Relaxed surfaces of MgZn5Ni4Ge2 (Imma)

Miller indices refer to the conventional cell with roughly a = 7.8 Å, b = 7.6 Å, c = 10.7 Å. A slab's termination, or an adsorbate's site, needn't be the most stable one. Unless it was free, the lattice is the bulk crystal's, which may come from another functional.

A (110) slab with O added as an adsorbate (8 Ge, 4 Mg, 16 Ni, 1 O and 20 Zn atoms), relaxed in RPBE with the first 32 atoms held:
49
Lattice="7.8308 0 0 0.1149 7.8299 0 0 0 24.8352" pbc="T T F"
Zn 2.418 4.443 6.263
Ge 6.285 2.36 6.434
Ni 7.679 4.317 6.439
Ni 5.075 4.43 6.392
Ge 6.464 6.361 6.381
Zn 2.383 0.395 7.012
Ni 4.985 0.399 7.092
Ni 7.623 0.449 7.08
Zn 0.919 2.687 7.937
Zn 0.966 5.941 7.931
Zn 3.934 5.968 7.899
Mg 3.884 2.795 7.984
Zn 6.402 4.314 8.703
Ni 6.259 1.774 8.987
Ni 6.375 6.847 8.965
Ge 0.376 0.37 9.403
Ge 4.291 0.37 9.403
Ni 2.323 1.724 9.841
Ni 2.439 6.797 9.819
Zn 2.318 4.252 10.108
Zn 7.792 5.71 10.743
Zn 7.662 2.847 10.797
Mg 4.864 5.687 10.797
Zn 4.797 2.76 10.85
Zn 6.221 0.382 11.485
Ni 0.918 0.34 11.752
Ni 3.674 0.298 11.774
Ge 2.3 2.266 12.19
Ge 2.357 6.181 12.19
Ni 0.925 4.235 12.606
Ni 3.682 4.193 12.628
Zn 6.209 4.151 12.896
Zn 4.83 1.758 13.441
Zn 7.652 1.797 13.53
Zn 4.792 6.579 13.494
Mg 7.648 6.652 13.535
Zn 2.254 0.303 14.182
Ni 2.234 2.856 14.564
Ni 2.278 5.551 14.573
Ge 0.271 4.2 15.09
Ge 4.139 4.155 15.25
Ni 6.126 2.832 15.26
Ni 6.096 5.497 15.321
Zn 6.084 0.225 16.022
Zn 3.895 1.594 16.006
Zn 3.918 6.79 16.055
Zn 0.838 6.56 16.241
Mg 0.743 1.752 16.393
O 7.76 0.19 17.162

A (110) slab with O added as an adsorbate (8 Ge, 4 Mg, 16 Ni, 1 O and 20 Zn atoms), relaxed in RPBE with the first 33 atoms held:
49
Lattice="7.8308 0 0 0.1149 7.8299 0 0 0 24.8352" pbc="T T F"
Mg 0.714 1.63 6.027
Zn 0.642 6.675 6.168
Zn 3.877 6.802 6.241
Zn 3.884 1.605 6.286
Zn 6.112 0.244 6.512
Ni 6.165 2.8 7.011
Ni 6.141 5.526 6.954
Ge 4.184 4.172 7.108
Ge 0.299 4.19 7.219
Ni 2.264 2.867 7.784
Ni 2.281 5.545 7.776
Zn 2.23 0.296 8.141
Zn 7.646 1.82 8.836
Zn 4.774 6.576 8.808
Mg 7.637 6.637 8.834
Zn 4.814 1.77 8.871
Zn 6.209 4.151 9.44
Ni 0.925 4.235 9.729
Ni 3.682 4.193 9.707
Ge 2.3 2.266 10.145
Ge 2.357 6.181 10.145
Ni 0.918 0.34 10.583
Ni 3.674 0.298 10.561
Zn 6.221 0.382 10.85
Zn 4.797 2.76 11.485
Zn 7.662 2.847 11.539
Mg 4.864 5.687 11.539
Zn 7.792 5.71 11.592
Zn 2.318 4.252 12.227
Ni 2.323 1.724 12.494
Ni 2.439 6.797 12.517
Ge 0.376 0.37 12.932
Ge 4.291 0.37 12.932
Ni 6.23 1.755 13.34
Ni 6.407 6.785 13.395
Zn 6.235 4.27 13.559
Zn 0.807 2.721 14.271
Zn 1.01 5.872 14.359
Zn 4.002 5.949 14.382
Mg 3.715 2.7 14.638
Ni 5.001 0.38 15.211
Ni 7.66 0.362 15.236
Zn 2.39 0.254 15.378
Ni 7.482 4.377 15.725
Ge 6.38 2.298 15.863
Ge 6.39 6.402 16.023
Ni 5.099 4.43 16.054
O 3.516 3.58 16.448
Zn 1.839 4.346 16.396

A (110) slab with CO added as an adsorbate (1 C, 8 Ge, 4 Mg, 16 Ni, 1 O and 20 Zn atoms), relaxed in RPBE with the first 33 atoms held:
50
Lattice="7.8308 0 0 0.1149 7.8299 0 0 0 24.8352" pbc="T T F"
Mg 0.714 1.63 6.027
Zn 0.642 6.675 6.168
Zn 3.877 6.802 6.241
Zn 3.884 1.605 6.286
Zn 6.112 0.244 6.512
Ni 6.165 2.8 7.011
Ni 6.141 5.526 6.954
Ge 4.184 4.172 7.108
Ge 0.299 4.19 7.219
Ni 2.264 2.867 7.784
Ni 2.281 5.545 7.776
Zn 2.23 0.296 8.141
Zn 7.646 1.82 8.836
Zn 4.774 6.576 8.808
Mg 7.637 6.637 8.834
Zn 4.814 1.77 8.871
Zn 6.209 4.151 9.44
Ni 0.925 4.235 9.729
Ni 3.682 4.193 9.707
Ge 2.3 2.266 10.145
Ge 2.357 6.181 10.145
Ni 0.918 0.34 10.583
Ni 3.674 0.298 10.561
Zn 6.221 0.382 10.85
Zn 4.797 2.76 11.485
Zn 7.662 2.847 11.539
Mg 4.864 5.687 11.539
Zn 7.792 5.71 11.592
Zn 2.318 4.252 12.227
Ni 2.323 1.724 12.494
Ni 2.439 6.797 12.517
Ge 0.376 0.37 12.932
Ge 4.291 0.37 12.932
Ni 6.24 1.755 13.352
Ni 6.359 6.836 13.448
Zn 6.456 4.307 13.623
Mg 3.93 2.835 14.307
Zn 3.996 5.889 14.345
Zn 0.967 2.712 14.4
Zn 0.995 5.913 14.394
Zn 2.314 0.37 14.96
Ni 7.629 0.45 15.249
Ni 4.957 0.413 15.438
Ge 6.39 2.409 15.839
Ni 7.779 4.329 15.935
Ni 5.137 4.439 15.927
Ge 6.556 6.341 15.969
Zn 2.504 4.464 16.081
C 4.123 0.499 16.996
O 3.699 0.551 18.077

A (110) slab with CO added as an adsorbate (1 C, 8 Ge, 4 Mg, 16 Ni, 1 O and 20 Zn atoms), relaxed in RPBE with the first 32 atoms held:
50
Lattice="7.8308 0 0 0.1149 7.8299 0 0 0 24.8352" pbc="T T F"
Zn 2.418 4.443 6.263
Ge 6.285 2.36 6.434
Ni 7.679 4.317 6.439
Ni 5.075 4.43 6.392
Ge 6.464 6.361 6.381
Zn 2.383 0.395 7.012
Ni 4.985 0.399 7.092
Ni 7.623 0.449 7.08
Zn 0.919 2.687 7.937
Zn 0.966 5.941 7.931
Zn 3.934 5.968 7.899
Mg 3.884 2.795 7.984
Zn 6.402 4.314 8.703
Ni 6.259 1.774 8.987
Ni 6.375 6.847 8.965
Ge 0.376 0.37 9.403
Ge 4.291 0.37 9.403
Ni 2.323 1.724 9.841
Ni 2.439 6.797 9.819
Zn 2.318 4.252 10.108
Zn 7.792 5.71 10.743
Zn 7.662 2.847 10.797
Mg 4.864 5.687 10.797
Zn 4.797 2.76 10.85
Zn 6.221 0.382 11.485
Ni 0.918 0.34 11.752
Ni 3.674 0.298 11.774
Ge 2.3 2.266 12.19
Ge 2.357 6.181 12.19
Ni 0.925 4.235 12.606
Ni 3.682 4.193 12.628
Zn 6.209 4.151 12.896
Zn 4.856 1.778 13.524
Zn 7.617 1.828 13.54
Zn 4.766 6.583 13.532
Mg 7.643 6.63 13.498
Zn 2.219 0.269 14.163
Ni 2.251 2.832 14.551
Ni 2.286 5.521 14.554
Ge 4.192 4.134 15.143
Ge 0.295 4.174 15.051
Ni 6.137 5.478 15.335
Ni 6.169 2.721 15.737
Zn 6.083 0.122 15.802
Zn 3.793 1.516 16.055
Zn 3.828 6.743 16.118
Zn 0.674 6.627 16.171
Mg 0.763 1.559 16.317
C 6.261 2.735 17.511
O 6.257 2.832 18.674

A (110) slab (8 Ge, 4 Mg, 16 Ni and 20 Zn atoms), relaxed in RPBE with the first 33 atoms held:
48
Lattice="7.8308 0 0 0.1149 7.8299 0 0 0 24.8352" pbc="T T F"
Mg 0.714 1.63 6.027
Zn 0.642 6.675 6.168
Zn 3.877 6.802 6.241
Zn 3.884 1.605 6.286
Zn 6.112 0.244 6.512
Ni 6.165 2.8 7.011
Ni 6.141 5.526 6.954
Ge 4.184 4.172 7.108
Ge 0.299 4.19 7.219
Ni 2.264 2.867 7.784
Ni 2.281 5.545 7.776
Zn 2.23 0.296 8.141
Zn 7.646 1.82 8.836
Zn 4.774 6.576 8.808
Mg 7.637 6.637 8.834
Zn 4.814 1.77 8.871
Zn 6.209 4.151 9.44
Ni 0.925 4.235 9.729
Ni 3.682 4.193 9.707
Ge 2.3 2.266 10.145
Ge 2.357 6.181 10.145
Ni 0.918 0.34 10.583
Ni 3.674 0.298 10.561
Zn 6.221 0.382 10.85
Zn 4.797 2.76 11.485
Zn 7.662 2.847 11.539
Mg 4.864 5.687 11.539
Zn 7.792 5.71 11.592
Zn 2.318 4.252 12.227
Ni 2.323 1.724 12.494
Ni 2.439 6.797 12.517
Ge 0.376 0.37 12.932
Ge 4.291 0.37 12.932
Ni 6.262 1.771 13.325
Ni 6.388 6.82 13.395
Zn 6.403 4.301 13.629
Mg 3.887 2.788 14.349
Zn 0.92 2.681 14.401
Zn 0.96 5.93 14.394
Zn 3.939 5.965 14.43
Ni 4.982 0.393 15.242
Zn 2.381 0.388 15.317
Ni 7.624 0.443 15.256
Ge 6.286 2.353 15.893
Ni 7.677 4.312 15.896
Ni 5.075 4.424 15.937
Ge 6.462 6.358 15.961
Zn 2.419 4.447 16.064

A (001) slab (8 Ge, 4 Mg, 16 Ni and 20 Zn atoms), relaxed in RPBE with the first 19 atoms held:
48
Lattice="7.7626 0 0 0 8.0115 0 0 0 24.5477" pbc="T T F"
Ni 0.579 4.006 10.163
Ni 3.302 4.006 10.163
Ge 1.941 2.003 10.545
Ge 1.941 6.009 10.545
Ni 0.579 0 10.926
Ni 3.302 0 10.926
Zn 5.822 0 11.147
Zn 4.398 2.459 11.891
Zn 7.246 2.459 11.891
Zn 4.398 5.553 11.891
Zn 7.246 5.553 11.891
Mg 1.941 4.006 12.656
Ni 1.941 1.373 12.891
Ni 1.941 6.638 12.891
Ge 0 0 13.293
Ge 3.881 0 13.293
Ni 5.822 1.373 13.695
Ni 5.822 6.638 13.695
Mg 5.822 4.006 13.93
Mg 5.822 0 7.367
Ge 0.052 4.006 7.56
Ge 3.829 4.006 7.56
Ni 5.822 2.73 7.664
Ni 5.822 5.282 7.664
Mg 1.941 0 8.289
Ni 1.941 2.716 8.271
Ni 1.941 5.296 8.271
Zn 4.269 1.59 9.157
Zn 7.375 1.59 9.157
Zn 4.269 6.421 9.157
Zn 7.375 6.421 9.157
Zn 5.822 4.006 9.972
Zn 0.435 2.509 14.556
Zn 3.447 2.509 14.556
Zn 0.435 5.502 14.556
Zn 3.447 5.502 14.556
Zn 1.941 0 15.376
Ni 4.506 0 15.676
Ni 7.138 0 15.676
Ge 5.822 2.006 16.218
Ge 5.822 6.006 16.218
Ni 4.461 4.006 16.366
Ni 7.183 4.006 16.366
Zn 1.941 4.006 16.868
Zn 0.618 1.716 17.116
Zn 3.263 1.716 17.116
Zn 0.618 6.296 17.116
Zn 3.263 6.296 17.116

A (001) slab with O added as an adsorbate (8 Ge, 4 Mg, 16 Ni, 1 O and 20 Zn atoms), relaxed in RPBE with the first 31 atoms held:
49
Lattice="7.7626 0 0 0 8.0115 0 0 0 24.5477" pbc="T T F"
Zn 0.618 1.716 6.181
Zn 3.263 1.716 6.181
Zn 0.618 6.296 6.181
Zn 3.263 6.296 6.181
Zn 1.941 4.006 6.43
Ni 4.461 4.006 6.932
Ni 7.183 4.006 6.932
Ge 5.822 2.006 7.08
Ge 5.822 6.006 7.08
Ni 4.506 0 7.621
Ni 7.138 0 7.621
Zn 1.941 0 7.922
Zn 0.435 2.509 8.742
Zn 3.447 2.509 8.742
Zn 0.435 5.502 8.742
Zn 3.447 5.502 8.742
Mg 5.822 4.006 9.368
Ni 5.822 1.373 9.602
Ni 5.822 6.638 9.602
Ge 0 0 10.005
Ge 3.881 0 10.005
Ni 1.941 1.373 10.407
Ni 1.941 6.638 10.407
Mg 1.941 4.006 10.641
Zn 4.398 2.459 11.406
Zn 7.246 2.459 11.406
Zn 4.398 5.553 11.406
Zn 7.246 5.553 11.406
Zn 5.822 0 12.151
Ni 0.579 0 12.372
Ni 3.302 0 12.372
Ge 1.949 2.024 12.743
Ge 1.959 6.03 12.802
Ni 0.554 4.024 13.148
Ni 3.304 4.072 13.174
Zn 5.791 3.906 13.309
Zn 7.262 6.308 13.987
Zn 7.249 1.608 14.052
Zn 4.304 1.452 14.197
Zn 4.4 6.578 14.195
Mg 1.922 0.141 15.02
Ni 1.921 2.762 14.977
Ni 1.783 5.351 15.18
Ni 5.741 5.115 15.531
Ni 5.733 2.578 15.74
Ge 7.717 3.816 15.742
Ge 3.741 3.987 15.755
O 0.707 6.954 15.917
Mg 6.647 7.742 16.165

A (001) slab with O added as an adsorbate (8 Ge, 4 Mg, 16 Ni, 1 O and 20 Zn atoms), relaxed in RPBE with the first 31 atoms held:
49
Lattice="7.7626 0 0 0 8.0115 0 0 0 24.5477" pbc="T T F"
Zn 0.618 1.716 6.181
Zn 3.263 1.716 6.181
Zn 0.618 6.296 6.181
Zn 3.263 6.296 6.181
Zn 1.941 4.006 6.43
Ni 4.461 4.006 6.932
Ni 7.183 4.006 6.932
Ge 5.822 2.006 7.08
Ge 5.822 6.006 7.08
Ni 4.506 0 7.621
Ni 7.138 0 7.621
Zn 1.941 0 7.922
Zn 0.435 2.509 8.742
Zn 3.447 2.509 8.742
Zn 0.435 5.502 8.742
Zn 3.447 5.502 8.742
Mg 5.822 4.006 9.368
Ni 5.822 1.373 9.602
Ni 5.822 6.638 9.602
Ge 0 0 10.005
Ge 3.881 0 10.005
Ni 1.941 1.373 10.407
Ni 1.941 6.638 10.407
Mg 1.941 4.006 10.641
Zn 4.398 2.459 11.406
Zn 7.246 2.459 11.406
Zn 4.398 5.553 11.406
Zn 7.246 5.553 11.406
Zn 5.822 0 12.151
Ni 0.579 0 12.372
Ni 3.302 0 12.372
Ge 1.934 1.983 12.772
Ge 1.934 6.028 12.772
Ni 0.542 4.006 13.109
Ni 3.316 4.006 13.142
Zn 5.828 4.006 13.339
Zn 4.3 1.542 14.186
Zn 7.35 1.49 14.198
Zn 4.3 6.469 14.186
Zn 7.35 6.521 14.198
Ni 1.918 2.759 14.982
Ni 1.918 5.253 14.982
Mg 1.955 0 15.164
O 3.838 0 15.641
Ni 5.895 2.755 15.632
Ni 5.895 5.256 15.632
Ge 3.875 4.006 15.695
Ge 0.093 4.006 15.804
Mg 5.72 0 16.131

A (001) slab (8 Ge, 4 Mg, 16 Ni and 20 Zn atoms), relaxed in RPBE with the first 31 atoms held:
48
Lattice="7.7626 0 0 0 8.0115 0 0 0 24.5477" pbc="T T F"
Zn 0.618 1.716 6.181
Zn 3.263 1.716 6.181
Zn 0.618 6.296 6.181
Zn 3.263 6.296 6.181
Zn 1.941 4.006 6.43
Ni 4.461 4.006 6.932
Ni 7.183 4.006 6.932
Ge 5.822 2.006 7.08
Ge 5.822 6.006 7.08
Ni 4.506 0 7.621
Ni 7.138 0 7.621
Zn 1.941 0 7.922
Zn 0.435 2.509 8.742
Zn 3.447 2.509 8.742
Zn 0.435 5.502 8.742
Zn 3.447 5.502 8.742
Mg 5.822 4.006 9.368
Ni 5.822 1.373 9.602
Ni 5.822 6.638 9.602
Ge 0 0 10.005
Ge 3.881 0 10.005
Ni 1.941 1.373 10.407
Ni 1.941 6.638 10.407
Mg 1.941 4.006 10.641
Zn 4.398 2.459 11.406
Zn 7.246 2.459 11.406
Zn 4.398 5.553 11.406
Zn 7.246 5.553 11.406
Zn 5.822 0 12.151
Ni 0.579 0 12.372
Ni 3.302 0 12.372
Ge 1.941 2.002 12.759
Ge 1.942 6.01 12.759
Ni 0.561 4.005 13.114
Ni 3.322 4.006 13.113
Zn 5.822 4.005 13.322
Zn 4.274 1.591 14.14
Zn 7.374 1.595 14.141
Zn 4.276 6.417 14.14
Zn 7.375 6.418 14.14
Mg 1.944 -0.001 15.009
Ni 1.948 2.718 15.023
Ni 1.939 5.293 15.023
Ni 5.82 2.728 15.635
Ni 5.829 5.282 15.635
Ge 0.054 3.997 15.734
Ge 3.833 4.013 15.73
Mg 5.821 8.011 15.931

A (001) slab with CO added as an adsorbate (1 C, 8 Ge, 4 Mg, 16 Ni, 1 O and 20 Zn atoms), relaxed in RPBE with the first 31 atoms held:
50
Lattice="7.7626 0 0 0 8.0115 0 0 0 24.5477" pbc="T T F"
Zn 0.618 1.716 6.181
Zn 3.263 1.716 6.181
Zn 0.618 6.296 6.181
Zn 3.263 6.296 6.181
Zn 1.941 4.006 6.43
Ni 4.461 4.006 6.932
Ni 7.183 4.006 6.932
Ge 5.822 2.006 7.08
Ge 5.822 6.006 7.08
Ni 4.506 0 7.621
Ni 7.138 0 7.621
Zn 1.941 0 7.922
Zn 0.435 2.509 8.742
Zn 3.447 2.509 8.742
Zn 0.435 5.502 8.742
Zn 3.447 5.502 8.742
Mg 5.822 4.006 9.368
Ni 5.822 1.373 9.602
Ni 5.822 6.638 9.602
Ge 0 0 10.005
Ge 3.881 0 10.005
Ni 1.941 1.373 10.407
Ni 1.941 6.638 10.407
Mg 1.941 4.006 10.641
Zn 4.398 2.459 11.406
Zn 7.246 2.459 11.406
Zn 4.398 5.553 11.406
Zn 7.246 5.553 11.406
Zn 5.822 0 12.151
Ni 0.579 0 12.372
Ni 3.302 0 12.372
Ge 1.941 2.032 12.739
Ge 1.94 6.017 12.778
Ni 0.57 4.051 13.166
Ni 3.311 4.051 13.166
Zn 5.822 3.919 13.313
Zn 4.274 1.543 14.149
Zn 7.371 1.544 14.149
Zn 4.342 6.386 14.06
Zn 7.301 6.385 14.06
Mg 1.941 0.027 14.899
Ni 1.939 2.712 15.012
Ni 1.942 5.337 15.259
Ni 5.821 5.203 15.582
Ni 5.823 2.615 15.684
Ge 0.016 3.897 15.71
Ge 3.865 3.892 15.709
Mg 5.823 7.927 15.945
C 1.943 6.199 16.797
O 1.942 6.588 17.9

A (001) slab with CO added as an adsorbate (1 C, 8 Ge, 4 Mg, 16 Ni, 1 O and 20 Zn atoms), relaxed in RPBE with the first 31 atoms held:
50
Lattice="7.7626 0 0 0 8.0115 0 0 0 24.5477" pbc="T T F"
Zn 0.618 1.716 6.181
Zn 3.263 1.716 6.181
Zn 0.618 6.296 6.181
Zn 3.263 6.296 6.181
Zn 1.941 4.006 6.43
Ni 4.461 4.006 6.932
Ni 7.183 4.006 6.932
Ge 5.822 2.006 7.08
Ge 5.822 6.006 7.08
Ni 4.506 0 7.621
Ni 7.138 0 7.621
Zn 1.941 0 7.922
Zn 0.435 2.509 8.742
Zn 3.447 2.509 8.742
Zn 0.435 5.502 8.742
Zn 3.447 5.502 8.742
Mg 5.822 4.006 9.368
Ni 5.822 1.373 9.602
Ni 5.822 6.638 9.602
Ge 0 0 10.005
Ge 3.881 0 10.005
Ni 1.941 1.373 10.407
Ni 1.941 6.638 10.407
Mg 1.941 4.006 10.641
Zn 4.398 2.459 11.406
Zn 7.246 2.459 11.406
Zn 4.398 5.553 11.406
Zn 7.246 5.553 11.406
Zn 5.822 0 12.151
Ni 0.579 0 12.372
Ni 3.302 0 12.372
Ge 1.94 1.995 12.756
Ge 1.94 6.017 12.77
Ni 0.574 4.008 13.095
Ni 3.308 4.008 13.095
Zn 5.822 3.96 13.336
Zn 4.332 1.62 14.14
Zn 7.312 1.62 14.139
Zn 4.273 6.398 14.132
Zn 7.369 6.396 14.132
Mg 1.94 0.002 14.992
Ni 1.938 2.705 15.003
Ni 1.943 5.284 15.039
Ni 5.818 5.205 15.596
Ge 0.048 3.962 15.68
Ge 3.832 3.953 15.681
Mg 5.822 7.931 15.918
Ni 5.825 2.569 16.017
C 5.835 2.062 17.72
O 5.842 1.845 18.865
